Relaxed structures from a DFT study of CH3N(CH)NH2 adsorbed on Co(0001)

They can include metastable forms and reference structures, such as a clean host or a free molecule. Learned potentials proposed many of the starting structures, and made any amorphous part.

A slab (C2Co64H6N2, net moment 103.2 μB), relaxed in rev-vdW-DF2 with the first 32 atoms held:
74
Lattice="9.913 0 0 -4.9565 8.5849 0 0 0 25" pbc="T T F"
Co 0 1.431 6
Co 2.478 1.431 6
Co 4.957 1.431 6
Co 7.435 1.431 6
Co -1.239 3.577 6
Co 1.239 3.577 6
Co 3.717 3.577 6
Co 6.196 3.577 6
Co -2.478 5.723 6
Co 0 5.723 6
Co 2.478 5.723 6
Co 4.957 5.723 6
Co -3.717 7.87 6
Co -1.239 7.87 6
Co 1.239 7.87 6
Co 3.717 7.87 6
Co 1.239 0.715 8.001
Co 3.717 0.715 8.001
Co 6.196 0.715 8.001
Co 8.674 0.715 8.001
Co 0 2.862 8.001
Co 2.478 2.862 8.001
Co 4.957 2.862 8.001
Co 7.435 2.862 8.001
Co -1.239 5.008 8.001
Co 1.239 5.008 8.001
Co 3.717 5.008 8.001
Co 6.196 5.008 8.001
Co -2.478 7.154 8.001
Co 0 7.154 8.001
Co 2.478 7.154 8.001
Co 4.957 7.154 8.001
Co 0.007 1.424 10.026
Co 2.489 1.437 10.045
Co 4.963 1.424 10.03
Co 7.441 1.427 10.034
Co -1.234 3.579 10.031
Co 1.245 3.578 10.044
Co 6.205 3.573 10.031
Co -2.473 5.722 10.038
Co 0.003 5.727 10.015
Co 4.953 5.709 10.04
Co -3.706 7.871 10.028
Co -1.233 7.872 10.039
Co 1.253 7.856 10.044
Co 3.708 7.858 10.04
Co 3.726 3.584 10.053
Co 2.481 5.721 10.088
Co 5.003 7.168 11.935
Co 1.247 0.716 11.973
Co 3.73 0.714 11.982
Co 6.199 0.72 11.972
Co 8.687 0.719 11.964
Co -0.025 2.837 11.964
Co 4.995 2.836 11.968
Co 2.493 2.856 12.013
Co 7.441 2.858 11.978
Co -1.233 5.002 11.976
Co 1.178 4.971 12.029
Co 6.222 5 11.974
Co -0.008 7.146 11.961
Co -2.466 7.152 11.985
Co 3.779 4.994 12.088
Co 2.478 7.186 12.053
C 2.313 4.409 13.431
N 3.245 5.336 14.008
N 2.721 6.691 14.048
H 2.247 3.496 14.071
H 3.438 7.298 14.467
H 1.861 6.709 14.621
H 4.399 3.948 15.05
C 3.99 4.953 15.215
H 4.828 5.649 15.359
H 3.327 4.959 16.097

A slab (C2Co64H6N2, net moment 103 μB), relaxed in rev-vdW-DF2 with the first 32 atoms held:
74
Lattice="9.913 0 0 -4.9565 8.5849 0 0 0 25" pbc="T T F"
Co 0 1.431 6
Co 2.478 1.431 6
Co 4.957 1.431 6
Co 7.435 1.431 6
Co -1.239 3.577 6
Co 1.239 3.577 6
Co 3.717 3.577 6
Co 6.196 3.577 6
Co -2.478 5.723 6
Co 0 5.723 6
Co 2.478 5.723 6
Co 4.957 5.723 6
Co -3.717 7.87 6
Co -1.239 7.87 6
Co 1.239 7.87 6
Co 3.717 7.87 6
Co 1.239 0.715 8.001
Co 3.717 0.715 8.001
Co 6.196 0.715 8.001
Co 8.674 0.715 8.001
Co 0 2.862 8.001
Co 2.478 2.862 8.001
Co 4.957 2.862 8.001
Co 7.435 2.862 8.001
Co -1.239 5.008 8.001
Co 1.239 5.008 8.001
Co 3.717 5.008 8.001
Co 6.196 5.008 8.001
Co -2.478 7.154 8.001
Co 0 7.154 8.001
Co 2.478 7.154 8.001
Co 4.957 7.154 8.001
Co 0.009 1.431 10.035
Co 2.479 1.428 10.031
Co 4.965 1.425 10.046
Co 7.436 1.421 10.043
Co -1.236 3.569 10.027
Co 1.245 3.588 10.042
Co 3.722 3.572 10.035
Co 6.199 3.573 10.036
Co -2.479 5.724 10.025
Co 4.959 5.723 10.031
Co -3.711 7.869 10.037
Co -1.226 7.861 10.041
Co 3.723 7.869 10.018
Co 0.017 5.726 10.068
Co 2.473 5.721 10.056
Co 1.242 7.857 10.051
Co -1.278 4.989 11.936
Co 1.243 0.714 11.981
Co 3.687 0.736 11.969
Co 6.18 0.724 12.011
Co 8.706 0.726 11.963
Co -0.01 2.855 11.967
Co 2.487 2.856 11.975
Co 4.959 2.86 11.981
Co 7.434 2.855 11.974
Co 3.74 5.002 11.968
Co 6.194 5.002 11.98
Co -2.496 7.148 11.97
Co 4.962 7.15 11.975
Co 2.563 7.155 12.023
Co 1.252 4.979 12.054
Co -0.059 7.165 12.076
C 1.406 7.755 13.392
H 6.444 0.099 14.012
N 0.477 6.846 13.999
N 0.983 5.485 14.05
H 0.249 4.888 14.455
H 1.831 5.455 14.641
H -0.646 8.267 15.029
C -0.262 7.254 15.201
H -1.116 6.578 15.346
H 0.398 7.236 16.085

A slab (C2Co64H6N2, net moment 102.8 μB), relaxed in rev-vdW-DF2 with the first 32 atoms held:
74
Lattice="9.913 0 0 -4.9565 8.5849 0 0 0 25" pbc="T T F"
Co 0 1.431 6
Co 2.478 1.431 6
Co 4.957 1.431 6
Co 7.435 1.431 6
Co -1.239 3.577 6
Co 1.239 3.577 6
Co 3.717 3.577 6
Co 6.196 3.577 6
Co -2.478 5.723 6
Co 0 5.723 6
Co 2.478 5.723 6
Co 4.957 5.723 6
Co -3.717 7.87 6
Co -1.239 7.87 6
Co 1.239 7.87 6
Co 3.717 7.87 6
Co 1.239 0.715 8.001
Co 3.717 0.715 8.001
Co 6.196 0.715 8.001
Co 8.674 0.715 8.001
Co 0 2.862 8.001
Co 2.478 2.862 8.001
Co 4.957 2.862 8.001
Co 7.435 2.862 8.001
Co -1.239 5.008 8.001
Co 1.239 5.008 8.001
Co 3.717 5.008 8.001
Co 6.196 5.008 8.001
Co -2.478 7.154 8.001
Co 0 7.154 8.001
Co 2.478 7.154 8.001
Co 4.957 7.154 8.001
Co 0.005 1.43 10.03
Co 2.49 1.423 10.03
Co 4.965 1.426 10.038
Co 7.441 1.423 10.037
Co -1.231 3.575 10.048
Co 1.248 3.571 10.041
Co 3.728 3.572 10.031
Co 6.205 3.574 10.027
Co -2.475 5.719 10.038
Co 0.006 5.717 10.048
Co 2.483 5.72 10.033
Co 4.966 5.737 10.049
Co -3.728 7.853 10.049
Co -1.23 7.863 10.026
Co 1.25 7.868 10.037
Co 3.734 7.859 10.054
Co 1.259 0.729 11.952
Co 3.721 0.705 11.978
Co 6.2 0.713 11.986
Co 8.681 0.725 11.972
Co 7.437 2.836 11.973
Co 0.011 2.858 11.982
Co 2.49 2.855 11.98
Co 4.968 2.865 11.974
Co -1.231 5.004 12.011
Co 1.247 5.001 11.982
Co 3.717 4.988 11.957
Co 6.201 4.977 12.013
Co 2.474 7.145 11.973
Co -2.442 7.172 11.999
Co 0.024 7.167 11.974
Co 4.948 7.154 12.074
C -2.724 5.863 13.455
H -1.836 5.364 13.935
N 5.26 7.082 14.137
H -4.52 8.068 14.421
N -3.507 6.311 14.514
H 4.434 6.711 14.626
C -2.929 6.678 15.798
H -2.505 7.701 15.765
H -2.126 5.971 16.041
H -3.697 6.627 16.583

A slab (C2Co64H6N2, net moment 103.1 μB), relaxed in rev-vdW-DF2 with the first 32 atoms held:
74
Lattice="9.913 0 0 -4.9565 8.5849 0 0 0 25" pbc="T T F"
Co 0 1.431 6
Co 2.478 1.431 6
Co 4.957 1.431 6
Co 7.435 1.431 6
Co -1.239 3.577 6
Co 1.239 3.577 6
Co 3.717 3.577 6
Co 6.196 3.577 6
Co -2.478 5.723 6
Co 0 5.723 6
Co 2.478 5.723 6
Co 4.957 5.723 6
Co -3.717 7.87 6
Co -1.239 7.87 6
Co 1.239 7.87 6
Co 3.717 7.87 6
Co 1.239 0.715 8.001
Co 3.717 0.715 8.001
Co 6.196 0.715 8.001
Co 8.674 0.715 8.001
Co 0 2.862 8.001
Co 2.478 2.862 8.001
Co 4.957 2.862 8.001
Co 7.435 2.862 8.001
Co -1.239 5.008 8.001
Co 1.239 5.008 8.001
Co 3.717 5.008 8.001
Co 6.196 5.008 8.001
Co -2.478 7.154 8.001
Co 0 7.154 8.001
Co 2.478 7.154 8.001
Co 4.957 7.154 8.001
Co 0.008 1.424 10.032
Co 4.962 1.423 10.033
Co 7.442 1.429 10.034
Co -1.233 3.576 10.036
Co 1.247 3.579 10.042
Co 3.724 3.58 10.046
Co 6.204 3.575 10.035
Co -2.471 5.719 10.043
Co 0.007 5.719 10.021
Co 4.964 5.719 10.022
Co -3.708 7.87 10.037
Co -1.236 7.87 10.036
Co 1.256 7.859 10.044
Co 3.715 7.859 10.041
Co 2.485 1.432 10.053
Co 2.487 5.735 10.072
Co 1.235 0.706 11.984
Co 3.729 0.705 11.985
Co 6.193 0.726 11.966
Co 8.682 0.725 11.966
Co -0.012 2.85 11.973
Co 2.483 2.845 11.994
Co 4.978 2.849 11.973
Co 7.44 2.862 11.982
Co -1.221 5.004 11.982
Co 1.24 4.972 12.023
Co 3.721 4.973 12.034
Co 6.188 5.002 11.979
Co -2.474 7.145 11.988
Co -0.014 7.144 11.952
Co 4.974 7.143 11.958
Co 2.485 7.185 12.072
C 2.489 4.636 13.531
H 2.479 3.643 14.038
N 2.386 6.938 14.14
H 1.457 7.306 14.408
N 2.503 5.575 14.554
H 3.106 7.496 14.618
C 1.942 5.294 15.866
H 0.842 5.431 15.865
H 2.169 4.255 16.134
H 2.389 5.961 16.616

A slab (C2Co64H6N2, net moment 102.8 μB), relaxed in rev-vdW-DF2 with the first 32 atoms held:
74
Lattice="9.913 0 0 -4.9565 8.5849 0 0 0 25" pbc="T T F"
Co 0 1.431 6
Co 2.478 1.431 6
Co 4.957 1.431 6
Co 7.435 1.431 6
Co -1.239 3.577 6
Co 1.239 3.577 6
Co 3.717 3.577 6
Co 6.196 3.577 6
Co -2.478 5.723 6
Co 0 5.723 6
Co 2.478 5.723 6
Co 4.957 5.723 6
Co -3.717 7.87 6
Co -1.239 7.87 6
Co 1.239 7.87 6
Co 3.717 7.87 6
Co 1.239 0.715 8.001
Co 3.717 0.715 8.001
Co 6.196 0.715 8.001
Co 8.674 0.715 8.001
Co 0 2.862 8.001
Co 2.478 2.862 8.001
Co 4.957 2.862 8.001
Co 7.435 2.862 8.001
Co -1.239 5.008 8.001
Co 1.239 5.008 8.001
Co 3.717 5.008 8.001
Co 6.196 5.008 8.001
Co -2.478 7.154 8.001
Co 0 7.154 8.001
Co 2.478 7.154 8.001
Co 4.957 7.154 8.001
Co 0.007 1.424 10.032
Co 2.486 1.429 10.026
Co 4.959 1.425 10.034
Co 7.44 1.427 10.039
Co -1.236 3.579 10.032
Co 6.202 3.575 10.032
Co -2.473 5.724 10.041
Co 0.005 5.722 10.024
Co 4.951 5.713 10.043
Co -3.708 7.865 10.038
Co -1.234 7.867 10.044
Co 1.241 7.863 10.034
Co 3.724 7.866 10.03
Co 1.248 3.575 10.054
Co 3.715 3.583 10.061
Co 2.487 5.708 10.061
Co 1.249 0.724 11.974
Co 3.715 0.725 11.978
Co 6.197 0.711 11.979
Co 8.678 0.711 11.977
Co -0.028 2.84 11.966
Co 4.976 2.841 11.961
Co 7.437 2.858 11.977
Co -1.226 5.005 11.977
Co 1.235 4.986 12.049
Co 6.217 5.007 11.969
Co 0.011 7.138 11.978
Co -2.467 7.157 11.987
Co 2.475 7.174 11.958
Co 4.972 7.169 11.963
Co 2.471 2.875 12.059
Co 3.755 5.021 12.07
C 2.151 4.11 13.511
N 3.319 4.834 14.024
H 1.527 3.711 14.336
H 2.102 6.406 14.292
H 4.475 3.111 14.409
H 3.68 6.695 14.699
N 2.916 6.009 14.791
C 4.184 4.037 14.924
H 5.084 4.618 15.163
H 3.629 3.804 15.848
